Relaxed surfaces of Er2Pt2O7 (Fd-3m)

Miller indices refer to the conventional cell with roughly a = 10.1 Å. A slab's termination, or an adsorbate's site, needn't be the most stable one. Unless it was free, the lattice is the bulk crystal's, which may come from another functional.

A (111) slab (8 Er, 28 O and 8 Pt atoms), relaxed in r2SCAN with the first 19 atoms held:
44
Lattice="7.1528 0 0 -3.5764 6.1945 0 0 0 25.5004" pbc="T T F"
O 5.365 1.032 10.366
Er 0 0 11.096
Er 3.576 0 11.096
Er -1.788 3.097 11.096
Pt 1.788 3.097 11.096
O -1.788 5.162 11.826
O 0.237 2.202 12.02
O 3.339 2.202 12.02
O 1.788 4.888 12.02
O 3.814 0.137 13.48
O 6.915 0.137 13.48
O 5.365 2.823 13.48
Pt 0 2.065 14.016
Pt 3.576 2.065 14.016
Er -1.788 5.162 14.016
Pt 1.788 5.162 14.016
O 1.788 1.307 14.552
O 0.237 3.993 14.552
O 3.339 3.993 14.552
O 0.254 2.211 7.614
O 3.322 2.211 7.614
O 1.788 4.869 7.614
Er 5.365 1.032 8.212
Pt 1.788 1.082 8.191
Pt 0.043 4.105 8.191
Pt 3.534 4.105 8.191
O -1.788 3.336 8.717
O -3.37 6.075 8.717
O -0.206 6.075 8.717
O 1.788 1.296 10.205
O 0.228 3.998 10.205
O 3.348 3.998 10.205
O -0.247 1.922 15.974
O 3.824 1.922 15.974
O 1.788 5.448 15.974
O -1.788 5.162 16.167
Pt 5.365 1.032 16.949
Er 1.788 1.047 16.959
Er 0.012 4.123 16.959
Er 3.564 4.123 16.959
O 1.788 3.097 17.598
O 3.797 0.127 17.797
O 6.932 0.127 17.797
O 5.365 2.843 17.797

A (110) slab (12 Er, 42 O and 12 Pt atoms), relaxed in r2SCAN:
66
Lattice="7.1528 0 0 0 10.1155 0 0 0 26.0091" pbc="T T F"
O 3.832 3.88 7.835
O 6.898 3.88 7.835
Er 5.365 7.242 7.763
O 0.113 6.484 7.973
O 3.463 6.484 7.973
Pt 5.365 2.995 8.149
O 5.365 8.849 9.223
O 1.788 1.191 9.41
O 5.365 1.564 9.361
Pt 0.028 5.111 9.386
Pt 3.549 5.111 9.386
O 1.788 4.257 9.502
O 5.365 5.969 9.535
O 1.788 8.617 9.498
Er 0.131 9.993 9.658
Er 3.446 9.993 9.658
O 3.813 3.759 10.986
O 6.916 3.759 10.986
O 0.249 6.313 10.965
O 3.327 6.313 10.965
Er 1.788 2.605 11.064
Pt 5.365 2.484 11.232
Er 5.365 7.519 11.215
Pt 1.788 7.559 11.224
O 3.812 1.217 11.452
O 6.917 1.217 11.452
O 0.199 8.778 11.509
O 3.377 8.778 11.509
O 1.788 0.889 13.005
O 5.365 3.394 13.005
O 1.788 3.727 13.005
Er 0.028 4.995 13.005
Er 3.548 4.995 13.005
O 5.365 6.292 13.005
O 1.788 6.565 13.005
O 5.365 9.173 13.005
Pt 0.002 10.09 13.005
Pt 3.574 10.09 13.005
O 0.199 8.778 14.5
O 3.377 8.778 14.5
O 3.812 1.217 14.557
O 6.917 1.217 14.557
Pt 5.365 2.484 14.778
Er 5.365 7.519 14.794
Pt 1.788 7.559 14.785
Er 1.788 2.605 14.945
O 3.813 3.759 15.023
O 6.916 3.759 15.023
O 0.249 6.313 15.044
O 3.327 6.313 15.044
Er 0.131 9.993 16.351
Er 3.446 9.993 16.351
O 1.788 4.257 16.507
O 5.365 5.969 16.474
O 1.788 8.617 16.511
O 1.788 1.191 16.6
O 5.365 1.564 16.648
Pt 0.028 5.111 16.624
Pt 3.549 5.111 16.624
O 5.365 8.849 16.786
Pt 5.365 2.995 17.86
O 0.113 6.484 18.036
O 3.463 6.484 18.036
O 3.832 3.88 18.174
O 6.898 3.88 18.174
Er 5.365 7.242 18.246

A (331) slab (20 Er, 70 O and 20 Pt atoms), relaxed in r2SCAN with the first 42 atoms held:
110
Lattice="7.1528 0 0 3.5764 15.5891 0 0 0 26.6114" pbc="T T F"
O 5.365 5.827 11.275
Pt 3.576 4.923 11.488
Pt 7.153 4.923 11.488
Pt 5.365 12.717 11.488
Er 8.941 12.717 11.488
O 1.788 4.019 11.701
O 3.814 11.541 12.009
O 6.915 11.541 12.009
O 5.365 1.558 12.281
O 1.788 1.231 12.358
Er 0 0 12.648
Er 3.576 0 12.648
Pt 1.788 7.795 12.648
Er 5.365 7.795 12.648
O 3.339 9.08 12.59
O 7.39 9.08 12.59
O 3.339 6.509 12.707
O 7.39 6.509 12.707
O 8.941 14.358 12.939
O 5.365 14.031 13.016
O 3.814 4.048 13.288
O 6.915 4.048 13.288
O 8.941 11.57 13.596
Er 1.788 2.872 13.809
Pt 5.365 2.872 13.809
Pt 3.576 10.666 13.809
Pt 7.153 10.666 13.809
O 5.365 9.762 14.022
O 3.814 1.695 14.33
O 6.915 1.695 14.33
O 1.788 7.301 14.602
O 5.365 6.974 14.679
O 3.814 14.823 14.91
O 6.915 14.823 14.91
Er 3.576 5.743 14.969
Er 7.153 5.743 14.969
O 3.814 12.253 15.028
O 6.915 12.253 15.028
Pt 5.365 13.538 14.969
Er 8.941 13.538 14.969
O 5.365 4.186 15.336
O 1.788 4.513 15.259
O 5.365 5.303 7.717
O 1.788 5.591 7.672
O 3.846 13.256 7.925
O 6.883 13.256 7.925
O 3.746 10.768 8.109
O 6.984 10.768 8.109
Er 8.941 11.929 8.116
Pt 5.365 11.953 8.117
Er 3.587 4.133 8.179
Er 7.143 4.133 8.179
O 1.788 2.905 8.292
O 5.365 2.578 8.358
O 3.356 8.03 8.636
O 7.373 8.03 8.636
O 5.365 15.568 8.994
Pt 1.788 6.924 9.129
Er 5.365 6.938 9.086
Pt 3.622 14.708 9.2
Pt 7.108 14.708 9.2
O 8.941 13.825 9.372
O 3.345 5.761 9.713
O 7.384 5.761 9.713
O 8.941 11.089 10.034
O 5.365 11.383 9.99
Er 3.548 9.709 10.119
Er 7.181 9.709 10.119
Er 1.788 2.008 10.215
Pt 5.365 2.053 10.292
O 3.808 3.316 10.3
O 6.921 3.316 10.3
O 3.812 0.748 10.388
O 6.918 0.748 10.388
O 5.365 8.609 10.595
O 8.941 8.265 10.683
O 3.793 13.9 10.984
O 6.936 13.9 10.984
O 3.336 9.782 15.584
O 7.393 9.782 15.584
O 1.788 1.701 15.939
Pt 3.574 0.794 16.169
Pt 7.155 0.794 16.169
Er 5.365 8.668 16.211
Pt 8.941 8.66 16.163
O 8.941 15.485 16.383
O 3.337 7.486 16.651
O 7.392 7.486 16.651
O 8.941 12.728 16.936
O 5.365 12.945 16.851
Er 1.788 3.598 17.241
Pt 5.365 3.575 17.211
O 3.771 4.84 17.163
O 6.959 4.84 17.163
Er 3.56 11.425 17.339
Er 7.17 11.425 17.339
O 3.833 2.378 17.368
O 6.896 2.378 17.368
O 5.365 10.283 17.565
O 8.941 10.001 17.685
O 3.859 15.444 17.915
O 6.871 15.444 17.915
O 5.365 7.243 18.216
Pt 5.365 14.209 18.293
Er 8.941 14.252 18.339
Pt 3.587 6.398 18.368
Pt 7.143 6.398 18.368
O 1.788 5.536 18.63
O 3.708 13.096 18.846
O 7.021 13.096 18.846

A (211) slab (20 Er, 70 O and 20 Pt atoms), relaxed in r2SCAN with the first 40 atoms held:
110
Lattice="7.1528 0 0 0 17.5206 0 0 0 25.6041" pbc="T T F"
O 3.814 0.924 10.874
O 6.915 0.924 10.874
O 3.814 14.064 10.874
O 6.915 14.064 10.874
O 1.788 2.384 11.495
O 1.788 6.764 11.495
Er 1.788 0 11.77
Pt 5.365 0 11.77
O 5.365 6.57 11.77
Pt 1.788 8.76 11.77
Er 5.365 8.76 11.77
O 5.365 10.95 11.77
O 1.788 10.756 12.044
O 1.788 15.137 12.044
O 3.814 3.456 12.665
O 6.915 3.456 12.665
O 3.814 16.597 12.665
O 6.915 16.597 12.665
Er 0 5.84 12.802
Er 3.576 5.84 12.802
Pt 0 14.601 12.802
Pt 3.576 14.601 12.802
O 0.237 8.224 12.939
O 3.339 8.224 12.939
O 0.237 12.604 12.939
O 3.339 12.604 12.939
O 5.365 0.924 13.56
O 5.365 14.064 13.56
O 1.788 0.73 13.834
Er 1.788 2.92 13.834
Pt 5.365 2.92 13.834
O 1.788 5.11 13.834
Pt 1.788 11.68 13.834
Er 5.365 11.68 13.834
O 5.365 4.916 14.109
O 5.365 9.296 14.109
O 0.237 10.756 14.73
O 3.339 10.756 14.73
O 0.237 15.137 14.73
O 3.339 15.137 14.73
O 5.365 0.62 7.558
O 1.788 8.877 7.837
Er 5.365 2.635 7.895
Pt 5.365 11.081 7.984
O 1.788 4.673 8.155
O 3.738 15.202 8.55
O 6.992 15.202 8.55
O 3.658 10.67 8.552
O 7.071 10.67 8.552
Pt 0.1 8.676 8.717
Pt 3.477 8.676 8.717
O 0.094 2.244 8.771
O 3.482 2.244 8.771
O 0.183 6.729 8.849
O 3.393 6.729 8.849
Er 3.709 17.423 8.817
Er 7.02 17.423 8.817
O 5.365 12.589 9.421
O 5.365 8.252 9.506
Pt 1.788 5.775 9.634
Pt 5.365 14.603 9.646
O 1.788 16.913 9.639
Er 1.788 14.619 9.658
Er 5.365 5.944 9.753
O 1.788 12.5 9.77
O 5.365 3.535 9.958
O 5.365 16.566 10.024
O 0.249 4.895 10.579
O 3.327 4.895 10.579
O 0.246 9.29 10.641
O 3.33 9.29 10.641
Pt 3.58 2.897 10.692
Pt 7.15 2.897 10.692
Er 0.051 11.776 10.729
Er 3.525 11.776 10.729
Pt 0.026 8.773 14.85
Pt 3.55 8.773 14.85
O 3.807 2.363 14.957
O 6.922 2.363 14.957
O 3.822 6.764 14.986
O 6.907 6.764 14.986
Er 0.099 17.415 15.033
Er 3.477 17.415 15.033
O 1.788 8.129 15.504
O 1.788 12.614 15.574
Er 1.788 5.871 15.849
Pt 5.365 5.841 15.931
Er 5.365 14.494 15.882
Pt 1.788 14.612 15.903
O 5.365 12.27 15.978
O 1.788 3.473 16.062
O 5.365 16.712 16.11
O 1.788 16.569 16.16
O 3.744 4.962 16.749
O 6.985 4.962 16.749
Pt 3.629 3.01 16.795
Pt 7.1 3.01 16.795
O 3.814 9.34 16.792
O 6.915 9.34 16.792
Er 0.207 11.866 16.886
Er 3.369 11.866 16.886
O 0.058 1.026 17.043
O 3.518 1.026 17.043
O 0.134 14.062 17.029
O 3.443 14.062 17.029
Pt 5.365 8.55 17.323
O 5.365 2.684 17.674
O 5.365 6.792 17.709
Er 5.365 0.434 17.798
O 1.788 11.329 18.06
